Relaxed structures from a DFT study of a free-standing 1.86 nm thick (100) film of Au (Fm-3m); 9 atomic layers

They can include metastable forms, forms that only their symmetry keeps from distorting, and reference structures, such as a clean host or a free molecule. Many lattices were held, and may come from another functional.

A film (9 Au atoms), relaxed in PBEsol:
9
Lattice="2.9184 0 0 0 2.9184 0 0 0 31.5" pbc="T T F"
Au 0 0 7.765
Au 1.459 1.459 9.731
Au 0 0 11.735
Au 1.459 1.459 13.741
Au 0 0 15.75
Au 1.459 1.459 17.759
Au 0 0 19.765
Au 1.459 1.459 21.769
Au 0 0 23.735

A film (9 Au atoms), relaxed in r2SCAN:
9
Lattice="2.9184 0 0 0 2.9184 0 0 0 31.5" pbc="T T F"
Au 0 0 7.527
Au 1.459 1.459 9.553
Au 0 0 11.615
Au 1.459 1.459 13.682
Au 0 0 15.75
Au 1.459 1.459 17.818
Au 0 0 19.885
Au 1.459 1.459 21.947
Au 0 0 23.973
